Relaxed structures: Fm-3m Cu(100) on Ama2 Sr2GeSe4(010)

12 cells of Cu(100) on 1 of Sr2GeSe4(010), with [011] along [001]; the film is strained by +2.0% and −1.8% in the plane and −0.1% along its normal. The learned potential PET-MAD placed the film on the substrate, for up to three pairs of terminations. DFT then relaxed up to 6 Å on each side of the interface, with the rest of the substrate held and the rest of the film rigid, and the same atoms of each slab alone.

The interface (Cu84Ge8Se32Sr16), relaxed in r2SCAN+rVV10:
140
Lattice="7.4389 0 0 0 10.2944 0 0 0 46.08" pbc="T T F"
Sr 0.286 0.104 6.901
Se 5.981 2.559 7.018
Se 1.189 7.544 6.976
Sr 3.903 7.481 8.418
Se 2.924 4.494 8.516
Se 2.708 0.74 8.563
Ge 4.27 2.562 8.612
Ge 0.185 7.567 9.134
Se 6.202 9.454 9.235
Se 6.27 5.707 9.385
Sr 0.462 3.074 9.549
Se 5.234 2.413 10.781
Se 1.916 7.646 10.782
Sr 3.647 10.262 11.549
Sr 3.89 5.057 11.59
Se 1.979 2.574 12.285
Se 5.119 7.721 12.347
Sr 0.406 7.721 13.564
Se 6.375 0.625 13.849
Se 6.375 4.522 13.849
Ge 0.275 2.574 13.932
Ge 3.994 7.721 14.444
Se 2.655 5.773 14.528
Se 2.655 9.669 14.528
Sr 4.126 2.574 14.812
Se 1.399 2.574 16.029
Se 5.699 7.721 16.092
Sr 0.002 0 16.828
Sr 0.002 5.147 16.828
Se 5.699 2.574 17.565
Se 1.399 7.721 17.627
Sr 4.126 7.721 18.844
Se 2.655 0.625 19.129
Se 2.655 4.522 19.129
Ge 3.994 2.574 19.212
Ge 0.275 7.721 19.724
Se 6.375 5.773 19.808
Se 6.375 9.669 19.808
Sr 0.406 2.574 20.092
Se 5.119 2.574 21.309
Se 1.979 7.721 21.371
Sr 3.876 10.255 22.021
Sr 3.636 5.058 22.119
Se 1.887 2.325 22.944
Se 5.106 7.627 22.985
Sr 0.445 8.257 24.097
Se 5.939 4.139 24.222
Se 6.054 0.4 24.37
Ge 0 2.282 24.459
Se 2.587 5.814 24.925
Ge 4.062 7.673 25.145
Sr 3.906 2.252 25.708
Se 2.671 9.48 25.868
Sr 0.177 5.105 26.377
Se 5.88 7.546 26.818
Se 1.024 2.252 26.874
Cu 2.46 8.784 28.491
Cu 4.949 6.144 28.647
Cu 2.478 1.049 28.677
Cu 7.373 0.983 28.671
Cu 4.92 1.099 28.74
Cu 2.469 3.633 28.682
Cu 4.923 3.593 28.72
Cu 2.442 6.196 28.706
Cu 7.433 8.728 28.672
Cu 4.949 8.846 28.655
Cu 7.379 3.561 28.822
Cu 0 6.21 28.937
Cu 3.699 4.932 30.416
Cu 1.27 7.549 30.436
Cu 3.707 7.508 30.386
Cu 1.223 10.043 30.396
Cu 3.682 10.022 30.396
Cu 6.183 10.049 30.428
Cu 1.222 2.285 30.479
Cu 3.672 2.334 30.457
Cu 6.164 2.297 30.503
Cu 1.242 4.859 30.477
Cu 6.15 4.885 30.473
Cu 6.153 7.514 30.499
Cu 2.46 1.016 32.224
Cu 4.922 1.03 32.228
Cu 7.417 1.019 32.233
Cu 2.464 3.622 32.231
Cu 4.924 3.613 32.232
Cu 7.414 3.61 32.234
Cu 2.458 6.206 32.219
Cu 4.928 6.191 32.215
Cu 7.43 6.199 32.21
Cu 2.461 8.768 32.233
Cu 4.931 8.783 32.224
Cu 7.425 8.768 32.232
Cu 1.216 2.328 34.006
Cu 3.696 2.328 34.006
Cu 6.176 2.328 34.006
Cu 1.216 4.902 34.006
Cu 3.696 4.902 34.006
Cu 6.176 4.902 34.006
Cu 1.216 7.476 34.006
Cu 3.696 7.476 34.006
Cu 6.176 7.476 34.006
Cu 1.216 10.049 34.006
Cu 3.696 10.049 34.006
Cu 6.176 10.049 34.006
Cu 2.457 1.041 35.757
Cu 4.936 1.041 35.757
Cu 7.416 1.041 35.757
Cu 2.457 3.615 35.757
Cu 4.936 3.615 35.757
Cu 7.416 3.615 35.757
Cu 2.457 6.189 35.757
Cu 4.936 6.189 35.757
Cu 7.416 6.189 35.757
Cu 2.457 8.762 35.757
Cu 4.936 8.762 35.757
Cu 7.416 8.762 35.757
Cu 1.216 2.326 37.533
Cu 3.695 2.326 37.533
Cu 6.175 2.326 37.533
Cu 1.216 4.9 37.533
Cu 3.695 4.9 37.533
Cu 6.175 4.9 37.533
Cu 1.216 7.473 37.533
Cu 3.695 7.473 37.533
Cu 6.175 7.473 37.533
Cu 1.216 10.047 37.533
Cu 3.695 10.047 37.533
Cu 6.175 10.047 37.533
Cu 2.457 1.039 39.248
Cu 4.936 1.039 39.248
Cu 7.416 1.039 39.248
Cu 2.457 3.613 39.248
Cu 4.936 3.613 39.248
Cu 7.416 3.613 39.248
Cu 2.457 6.187 39.248
Cu 4.936 6.187 39.248
Cu 7.416 6.187 39.248
Cu 2.457 8.76 39.248
Cu 4.936 8.76 39.248
Cu 7.416 8.76 39.248

The strained slab of Fm-3m Cu(100) alone (Cu84), relaxed in r2SCAN+rVV10:
84
Lattice="7.4389 0 0 0 10.2944 0 0 0 24" pbc="T T F"
Cu 2.451 1.042 6.733
Cu 4.93 1.042 6.732
Cu 7.41 1.04 6.732
Cu 2.448 3.615 6.733
Cu 4.928 3.615 6.732
Cu 7.408 3.614 6.732
Cu 2.451 6.189 6.732
Cu 4.93 6.19 6.732
Cu 7.41 6.187 6.732
Cu 2.448 8.762 6.732
Cu 4.927 8.763 6.732
Cu 7.407 8.761 6.732
Cu 1.209 2.328 8.448
Cu 3.689 2.329 8.448
Cu 6.168 2.328 8.447
Cu 1.209 4.901 8.448
Cu 3.689 4.903 8.447
Cu 6.168 4.901 8.447
Cu 1.209 7.475 8.448
Cu 3.689 7.476 8.448
Cu 6.168 7.475 8.447
Cu 1.209 10.049 8.447
Cu 3.689 10.05 8.447
Cu 6.169 10.049 8.448
Cu 2.449 1.042 10.226
Cu 4.929 1.042 10.226
Cu 7.408 1.042 10.226
Cu 2.449 3.616 10.226
Cu 4.928 3.616 10.226
Cu 7.408 3.615 10.226
Cu 2.449 6.189 10.226
Cu 4.928 6.189 10.226
Cu 7.408 6.189 10.226
Cu 2.449 8.763 10.226
Cu 4.928 8.763 10.226
Cu 7.408 8.762 10.226
Cu 1.209 2.329 12.001
Cu 3.689 2.329 12.001
Cu 6.168 2.329 12.001
Cu 1.209 4.903 12.001
Cu 3.689 4.903 12.001
Cu 6.168 4.903 12.001
Cu 1.209 7.476 12.001
Cu 3.689 7.476 12.001
Cu 6.168 7.476 12.001
Cu 1.209 10.05 12.001
Cu 3.689 10.05 12.001
Cu 6.168 10.05 12.001
Cu 2.449 1.042 13.753
Cu 4.929 1.042 13.753
Cu 7.408 1.042 13.753
Cu 2.449 3.616 13.753
Cu 4.929 3.616 13.753
Cu 7.408 3.616 13.753
Cu 2.449 6.189 13.753
Cu 4.929 6.189 13.753
Cu 7.408 6.189 13.753
Cu 2.449 8.763 13.753
Cu 4.929 8.763 13.753
Cu 7.408 8.763 13.753
Cu 1.208 2.327 15.528
Cu 3.688 2.327 15.528
Cu 6.168 2.327 15.528
Cu 1.208 4.9 15.528
Cu 3.688 4.9 15.528
Cu 6.168 4.9 15.528
Cu 1.208 7.474 15.528
Cu 3.688 7.474 15.528
Cu 6.168 7.474 15.528
Cu 1.208 10.047 15.528
Cu 3.688 10.047 15.528
Cu 6.168 10.047 15.528
Cu 2.449 1.04 17.244
Cu 4.929 1.04 17.244
Cu 7.409 1.04 17.244
Cu 2.449 3.614 17.244
Cu 4.929 3.614 17.244
Cu 7.409 3.614 17.244
Cu 2.449 6.187 17.244
Cu 4.929 6.187 17.244
Cu 7.409 6.187 17.244
Cu 2.449 8.761 17.244
Cu 4.929 8.761 17.244
Cu 7.409 8.761 17.244
